Relaxed structures from a DFT study of ZrI4 adsorbed on hydroxylated α-Al2O3(0001), with 15.3 bridging OH per nm²

They can include metastable forms and reference structures, such as a clean host or a free molecule. Learned potentials proposed many of the starting structures, and made any amorphous part.

The free adsorbate (4 I and 1 Zr atoms), relaxed in r2SCAN+rVV10:
5
pbc="F F F"
Zr 0 0 0
I -1.802 -1.347 -1.466
I 2.371 -0.016 -1.26
I -0.825 2.535 0.323
I 0.255 -1.172 2.403

A slab (49 Al, 21 H, 4 I, 84 O and 1 Zr atoms), relaxed in r2SCAN+rVV10 with the first 35 atoms held:
159
Lattice="12.5758 0 0 -6.2879 10.891 0 0 0 28" pbc="T T F"
Al 0.001 0 5
Al 8.085 1.556 5
Al 3.594 3.112 5
Al -0.897 4.668 5
Al 7.187 6.224 5
Al 2.696 7.78 5
Al -1.796 9.335 5
O 11.002 0.59 5.137
O 1.299 1.069 5.137
O 3.871 1.453 5.137
O 6.511 2.146 5.137
O 9.383 2.625 5.137
O -0.621 3.009 5.137
O 2.019 3.702 5.137
O 4.892 4.181 5.137
O 7.464 4.565 5.137
O -2.472 5.258 5.137
O 0.401 5.737 5.137
O 2.972 6.121 5.137
O 5.612 6.814 5.137
O -4.091 7.293 5.137
O -1.519 7.677 5.137
O 1.121 8.369 5.137
O 3.994 8.848 5.137
O 6.565 9.233 5.137
O -3.37 9.925 5.137
O -0.498 10.404 5.137
O 2.074 10.789 5.137
Al 5.391 1.038 6.002
Al 0.899 2.594 6.002
Al 8.984 4.149 6.002
Al 4.492 5.705 6.002
Al 0.001 7.261 6.002
Al -4.49 8.817 6.002
Al 3.594 10.373 6.002
Al 2.695 0.522 6.28
Al 10.779 2.074 6.281
Al 6.288 3.631 6.281
Al 1.799 5.188 6.282
Al -2.694 6.74 6.279
Al 5.388 8.299 6.282
Al 0.902 9.855 6.282
O 4.271 0.065 7.282
O 6.786 0.556 7.279
O 9.597 0.931 7.277
O -0.214 1.622 7.282
O 2.298 2.114 7.281
O 5.104 2.488 7.277
O 7.87 3.176 7.278
O 10.383 3.668 7.271
O 0.615 4.046 7.275
O 3.379 4.737 7.278
O 5.892 5.225 7.276
O 8.699 5.602 7.275
O -1.117 6.292 7.288
O 1.399 6.783 7.28
O 4.209 7.157 7.279
O 6.973 7.848 7.281
O -3.09 8.345 7.281
O -0.287 8.709 7.286
O 2.479 9.4 7.279
O 4.994 9.892 7.277
O -4.772 10.268 7.287
Al -0.894 4.658 8.149
Al 7.183 6.219 8.144
Al -1.793 9.343 8.138
Al 12.567 0 8.154
Al 8.086 1.551 8.159
Al 3.595 3.119 8.155
Al 2.699 7.78 8.157
Al 5.401 1.047 8.614
Al 0.898 2.602 8.615
Al 8.971 4.13 8.601
Al 4.491 5.707 8.62
Al 0.01 7.26 8.615
Al -4.5 8.821 8.603
Al 3.589 10.377 8.618
O -2.288 5.12 9.443
O 8.318 7.196 9.448
O 8.358 0.122 9.462
O 11.19 0.479 9.463
O 1.109 0.95 9.464
O 3.87 1.664 9.456
O 6.704 2.046 9.452
O 9.202 2.515 9.461
O -0.62 3.236 9.463
O 2.209 3.601 9.452
O 4.71 4.073 9.468
O 7.472 4.797 9.465
O 0.211 5.631 9.469
O 2.974 6.349 9.47
O 5.803 6.71 9.46
O -1.55 7.898 9.482
O 1.307 8.262 9.463
O 3.813 8.746 9.466
O 6.57 9.466 9.475
O -3.187 9.808 9.506
O -0.693 10.294 9.469
Al 2.686 0.542 10.329
Al -2.697 6.677 10.294
Al 10.778 2.076 10.396
Al 6.295 3.632 10.414
Al 1.804 5.187 10.405
Al 5.378 8.307 10.401
Al 0.926 9.862 10.421
Al -0.019 0.036 10.739
Al 8.067 1.578 10.735
Al 3.579 3.136 10.737
Al -0.914 4.691 10.733
Al 7.175 6.241 10.711
Al 2.675 7.8 10.732
Al -1.762 9.337 10.699
O 2.434 1.969 11.509
O 5.119 2.66 11.544
O 6.83 7.822 11.498
H -4.781 9.407 11.482
O 6.911 0.46 11.554
O 9.611 1.106 11.56
O -0.42 1.553 11.599
O 7.671 3.103 11.62
O -2.058 3.576 11.597
O 0.615 4.223 11.581
O 3.155 4.645 11.629
O 6.056 5.13 11.608
O 8.736 5.878 11.56
O -1.354 6.266 11.566
O 1.531 6.676 11.593
H -0.576 6.851 11.604
O 4.214 7.346 11.595
O -0.249 8.89 11.553
O 2.284 9.322 11.62
O 5.17 9.796 11.62
H 4.796 0.66 11.723
H 0.298 2.203 11.652
H 8.439 3.694 11.67
H 3.906 5.257 11.704
H 3.02 9.951 11.674
O -4.697 10.375 11.665
O -2.207 10.88 11.661
O -2.885 8.477 11.912
H 6.985 0.321 12.504
H 9.781 1.264 12.489
H 2.305 1.928 12.469
H 5.265 2.668 12.497
H -1.754 3.324 12.473
H 0.798 4.398 12.505
H 6.349 4.844 12.477
H 8.913 6.079 12.481
H 1.819 6.444 12.479
H 4.31 7.631 12.507
H 6.725 7.822 12.468
H -2.392 7.853 12.475
H -0.091 8.968 12.499
H 5.437 9.641 12.536
Zr -3.253 10.144 13.479
I 5.155 0.942 14.587
I 1.417 1.305 14.667
I 7.115 8.484 14.654
I -1.681 8.17 14.894
